Relaxed surfaces of NaCa3SiS3 (Pban)

Miller indices refer to the conventional cell with roughly a = 5.7 Å, b = 11.4 Å, c = 22.8 Å. A slab's termination, or an adsorbate's site, needn't be the most stable one. Unless it was free, the lattice is the bulk crystal's, which may come from another functional.

A (001) slab (24 Ca, 8 Na, 24 S and 8 Si atoms), relaxed in r2SCAN with the first 32 atoms held:
64
Lattice="5.7341 0 0 0 11.3518 0 0 0 35.0097" pbc="T T F"
S 0.092 1.36 13.291
Ca 2.961 1.481 13.298
Ca 5.64 4.195 13.298
S 2.776 4.316 13.291
S 5.643 7.035 13.291
Ca 2.773 7.157 13.298
Ca 0.094 9.871 13.298
S 2.959 9.992 13.291
Ca 0.032 1.402 16.125
S 2.899 1.437 16.124
S 5.702 4.239 16.124
Ca 2.835 4.274 16.125
S 2.835 7.113 16.124
Ca 5.702 7.077 16.125
S 0.032 9.915 16.124
Ca 2.899 9.95 16.125
S 0.008 1.415 18.973
Ca 2.874 1.423 18.972
S 2.859 4.261 18.973
Ca 5.727 4.253 18.972
Ca 2.86 7.098 18.972
S 5.727 7.091 18.973
Ca 0.007 9.929 18.972
S 2.875 9.937 18.973
S 2.859 1.415 21.818
Ca 5.727 1.423 21.818
S 0.008 4.261 21.818
Ca 2.874 4.253 21.818
Ca 0.007 7.098 21.818
S 2.875 7.091 21.818
Ca 2.86 9.929 21.818
S 5.727 9.937 21.818
Na 2.144 1.049 7.542
Na 0.724 4.627 7.542
Na 3.591 6.725 7.542
Na 5.011 10.303 7.542
Si 5.11 1.982 8.147
Si 3.491 3.694 8.147
Si 0.624 7.658 8.147
Si 2.243 9.37 8.147
Si 3.47 2.017 9.927
Si 5.131 3.659 9.927
Si 2.264 7.693 9.927
Si 0.603 9.335 9.927
Na 0.631 1.042 10.578
Na 2.236 4.634 10.578
Na 5.103 6.718 10.578
Na 3.498 10.31 10.578
Ca 2.865 1.418 24.681
S 5.732 1.42 24.657
Ca 0.002 4.258 24.681
S 2.869 4.256 24.657
S 0.002 7.096 24.657
Ca 2.869 7.094 24.681
S 2.865 9.932 24.657
Ca 5.732 9.934 24.681
Ca 0 1.42 27.439
Ca 2.867 4.256 27.439
Ca 0 7.096 27.439
Ca 2.867 9.932 27.439
S 2.867 1.419 27.537
S 0.001 4.257 27.537
S 2.868 7.095 27.537
S -0.001 9.933 27.537

A (010) slab (24 Ca, 8 Na, 24 S and 8 Si atoms), relaxed in r2SCAN:
64
Lattice="5.7341 0 0 0 22.6944 0 0 0 24.2822" pbc="T T F"
Na 3.382 1.691 7.497
Na 5.219 21.003 7.497
S 2.969 4.354 7.818
S 2.878 9.945 7.843
S 5.723 12.749 7.843
S 5.632 18.341 7.818
S 0.043 7.1 7.876
Ca 2.907 7.129 7.941
S 2.825 15.595 7.876
Ca 5.694 15.566 7.941
Ca 0.011 9.93 7.956
Ca 2.857 12.764 7.956
Ca 0.105 4.307 8.071
Ca 2.762 18.387 8.071
Si 0.554 0.838 8.402
Si 2.313 21.857 8.402
Si 2.227 0.904 10.1
Si 0.64 21.79 10.1
Ca 2.791 4.255 10.644
Ca 0.076 18.439 10.644
S 2.844 7.094 10.722
Ca 5.712 7.094 10.727
Ca 2.863 9.93 10.698
S 5.73 9.931 10.736
Ca 0.004 12.764 10.698
S 2.871 12.763 10.736
S 0.023 15.601 10.722
Ca 2.889 15.6 10.727
S 5.655 4.255 10.806
S 2.947 18.44 10.806
Na 5.094 1.518 11.072
Na 3.507 21.176 11.072
Na 2.227 1.518 13.211
Na 0.64 21.176 13.211
S 2.787 4.255 13.476
S 2.863 9.931 13.546
S 0.004 12.763 13.546
S 0.08 18.44 13.476
Ca 5.658 4.255 13.639
Ca 2.845 7.094 13.555
S 5.711 7.094 13.561
Ca 5.73 9.93 13.584
Ca 2.871 12.764 13.584
Ca 0.022 15.6 13.555
S 2.89 15.601 13.561
Ca 2.944 18.439 13.639
Si 5.094 0.904 14.182
Si 3.507 21.79 14.182
Si 3.421 0.838 15.88
Si 5.18 21.857 15.88
Ca 2.972 4.307 16.211
Ca 5.629 18.387 16.211
Ca 0.04 7.129 16.341
Ca 2.878 9.93 16.326
Ca 5.724 12.764 16.326
Ca 2.827 15.566 16.341
S 2.91 7.1 16.406
S 0.011 9.945 16.439
S 2.856 12.749 16.439
S 5.692 15.595 16.406
S 0.102 4.354 16.464
S 2.765 18.341 16.464
Na 0.515 1.691 16.785
Na 2.352 21.003 16.785

A (011) slab (48 Ca, 16 Na, 48 S and 16 Si atoms), relaxed in r2SCAN:
128
Lattice="5.7341 0 0 0 25.3752 0 0 0 39.2498" pbc="T T F"
S 0.033 24.469 7.59
Ca 2.899 24.437 7.768
Ca 0.029 22.02 8.92
S 2.896 21.967 8.863
Na 2.249 7.122 9.88
Ca 0.032 0.331 10.063
S 2.9 0.522 10.057
S 0.027 19.491 10.138
Ca 2.893 19.538 10.24
Si 5.235 6.656 10.827
Na 0.691 4.071 11.093
S 2.896 17.022 11.427
S 0.026 23.307 11.397
Ca 2.894 23.35 11.388
Ca 0.029 17.061 11.533
Si 3.526 5.13 11.555
Si 3.646 7.445 12.41
S 0.107 1.764 12.489
Ca 2.986 1.858 12.564
Ca 0.017 20.813 12.678
S 2.884 20.842 12.694
S 0.046 14.549 12.759
Ca 2.911 14.592 12.801
Na 0.822 8.318 12.963
Si 5.18 5.752 13.108
Ca 0.041 24.666 13.883
S 2.91 24.689 13.875
S 2.955 12.105 13.951
S 0.005 18.337 14.005
Ca 2.872 18.326 13.98
Na 2.287 5.645 14.195
Ca 0.092 12.187 14.205
Na 3.467 9.531 14.648
Ca 5.639 3.093 15.02
S 2.775 3.115 15.135
S 0.016 22.146 15.193
Ca 2.883 22.158 15.202
S 2.847 15.834 15.295
Ca 5.715 15.839 15.309
Si 0.568 9.364 15.891
Na 5.089 6.713 16.03
Ca 2.838 0.609 16.398
S 5.704 0.595 16.377
Ca 2.79 13.294 16.513
Ca 0.001 19.638 16.524
S 2.868 19.634 16.504
Si 2.24 7.762 16.606
S 5.653 13.365 16.671
Si 2.244 10.058 17.395
S 5.641 4.404 17.54
Ca 2.774 4.434 17.657
S 2.862 23.455 17.712
Ca 5.729 23.453 17.707
Ca 2.844 17.109 17.816
S 5.711 17.122 17.843
Si 0.584 8.453 18.137
Na 5.093 11.051 18.079
S 2.833 1.913 18.919
Ca 5.699 1.901 18.886
S 0.01 20.934 19.033
Ca 2.877 20.93 19.024
S 2.786 14.572 19.07
Ca 5.649 14.633 19.194
Na 3.489 8.299 19.296
Na 2.245 12.015 19.954
Ca 0.086 5.68 20.056
S 2.948 5.741 20.18
Ca 2.857 24.758 20.226
S 5.724 24.754 20.217
S 2.902 18.401 20.331
Ca 0.035 18.413 20.363
Si 5.15 11.86 21.112
Na 0.641 9.262 21.171
S 0.023 3.192 21.406
Ca 2.89 3.205 21.434
Ca 0.005 22.236 21.543
S 2.872 22.233 21.537
Ca 2.96 15.879 21.593
S 0.093 15.91 21.709
Si 3.49 10.255 21.855
S 0.081 6.949 22.579
Si 3.494 12.551 22.644
S 2.866 0.679 22.745
Ca 5.733 0.676 22.726
Ca 2.944 7.019 22.737
S 0.03 19.719 22.873
Ca 2.896 19.704 22.852
Na 0.645 13.601 23.219
Si 5.166 10.949 23.358
Ca 0.02 4.474 23.941
S 2.887 4.479 23.955
Ca 2.851 23.53 24.047
S 2.959 17.199 24.115
S 5.718 23.543 24.056
Ca 0.095 17.22 24.23
Na 2.268 10.783 24.601
Ca 5.643 8.127 25.044
Na 3.447 14.669 25.055
S 5.729 1.976 25.245
Ca 2.862 1.987 25.27
S 2.779 8.209 25.299
S 2.824 21 25.375
Ca 5.693 21.023 25.367
Si 0.554 14.562 26.142
Na 4.912 11.995 26.286
Ca 2.823 5.721 26.449
S 5.688 5.764 26.491
S 2.85 24.847 26.556
Ca 5.717 24.875 26.572
Ca 2.748 18.456 26.685
Si 2.088 12.869 26.84
S 5.628 18.55 26.76
Ca 5.706 3.252 27.716
Si 2.208 15.183 27.694
S 2.838 3.292 27.822
Ca 2.841 22.339 27.862
S 5.708 22.382 27.853
Na 5.043 16.243 28.157
Si 0.499 13.657 28.422
Ca 2.841 0.776 29.01
S 5.708 0.822 29.111
S 2.834 19.792 29.193
Ca 5.702 19.982 29.187
Na 3.485 13.191 29.37
Ca 5.705 23.669 30.33
S 2.838 23.722 30.387
Ca 2.835 21.252 31.481
S 5.701 21.219 31.659

A (100) slab (48 Ca, 16 Na, 48 S and 16 Si atoms), relaxed in r2SCAN:
128
Lattice="11.3518 0 0 0 22.6944 0 0 0 24.9017" pbc="T T F"
Si 7.827 0.817 7.133
Si 9.201 21.878 7.133
Na 4.634 1.691 7.277
Na 1.042 21.003 7.277
S 4.366 4.336 8.052
S 7.152 7.145 8.118
S 4.266 9.946 8.146
S 1.41 12.748 8.146
S 9.876 15.55 8.118
S 1.31 18.359 8.052
Ca 7.216 4.412 8.168
S 1.46 7.069 8.195
Ca 4.287 7.122 8.218
S 9.951 9.922 8.165
Ca 7.108 9.954 8.25
Ca 9.92 12.74 8.25
S 7.077 12.773 8.165
Ca 1.389 15.572 8.218
S 4.216 15.625 8.195
Ca 9.812 18.282 8.168
S 10.03 4.288 8.284
Ca 9.996 7.091 8.297
Ca 1.431 9.918 8.266
Ca 4.245 12.777 8.266
Ca 7.031 15.603 8.297
S 6.997 18.407 8.284
Ca 1.51 4.248 8.375
Ca 4.166 18.446 8.375
Si 1.975 0.865 8.521
Na 10.364 1.57 8.496
Na 6.664 21.124 8.496
Si 3.7 21.83 8.521
Si 3.657 0.893 10.204
Na 6.759 1.478 10.238
Na 10.269 21.216 10.238
Si 2.019 21.802 10.204
Ca 4.228 4.231 10.894
S 7.053 4.217 10.922
Ca 1.448 18.464 10.894
S 9.974 18.477 10.922
S 4.253 7.073 11.007
Ca 7.092 7.078 10.986
S 1.42 9.918 11.049
Ca 4.257 9.925 11.003
S 7.095 9.928 11.034
Ca 9.934 9.918 11.02
Ca 1.419 12.769 11.003
S 4.256 12.776 11.049
Ca 7.094 12.776 11.02
S 9.933 12.767 11.034
S 1.423 15.621 11.007
Ca 9.936 15.616 10.986
S 1.386 4.209 11.144
Ca 9.89 4.198 11.103
Ca 1.414 7.062 11.051
S 9.926 7.064 11.082
Ca 4.262 15.632 11.051
S 7.101 15.63 11.082
S 4.289 18.485 11.144
Ca 7.138 18.496 11.103
Si 9.354 0.884 11.619
Na 1.08 1.477 11.626
Na 4.596 21.217 11.626
Si 7.674 21.811 11.619
Si 7.674 0.884 13.282
Na 4.596 1.477 13.276
Na 1.08 21.217 13.276
Si 9.354 21.811 13.282
S 4.289 4.209 13.757
Ca 7.138 4.198 13.799
S 7.101 7.064 13.819
S 9.926 15.63 13.819
S 1.386 18.485 13.757
Ca 9.89 18.496 13.799
S 1.423 7.073 13.894
Ca 4.262 7.062 13.851
Ca 9.936 7.078 13.916
Ca 1.419 9.925 13.899
S 4.256 9.918 13.852
Ca 7.094 9.918 13.881
S 9.933 9.928 13.868
S 1.42 12.776 13.852
Ca 4.257 12.769 13.899
S 7.095 12.767 13.868
Ca 9.934 12.776 13.881
Ca 1.414 15.632 13.851
S 4.253 15.621 13.894
Ca 7.092 15.616 13.916
Ca 1.448 4.231 14.007
S 9.974 4.217 13.98
Ca 4.228 18.464 14.007
S 7.053 18.477 13.98
Si 2.019 0.893 14.698
Na 10.269 1.478 14.663
Na 6.759 21.216 14.663
Si 3.657 21.802 14.698
Si 3.7 0.865 16.381
Na 6.664 1.57 16.406
Na 10.364 21.124 16.406
Si 1.975 21.83 16.381
Ca 4.166 4.248 16.527
Ca 1.51 18.446 16.527
S 6.997 4.288 16.617
Ca 7.031 7.091 16.604
Ca 4.245 9.918 16.636
Ca 1.431 12.777 16.636
Ca 9.996 15.603 16.604
S 10.03 18.407 16.617
Ca 9.812 4.412 16.734
Ca 1.389 7.122 16.683
S 4.216 7.069 16.707
S 7.077 9.922 16.736
Ca 9.92 9.954 16.652
Ca 7.108 12.74 16.652
S 9.951 12.773 16.736
S 1.46 15.625 16.707
Ca 4.287 15.572 16.683
Ca 7.216 18.282 16.734
S 1.31 4.336 16.849
S 9.876 7.145 16.783
S 1.41 9.946 16.756
S 4.266 12.748 16.756
S 7.152 15.55 16.783
S 4.366 18.359 16.849
Na 1.042 1.691 17.625
Na 4.634 21.003 17.625
Si 9.201 0.817 17.769
Si 7.827 21.878 17.769
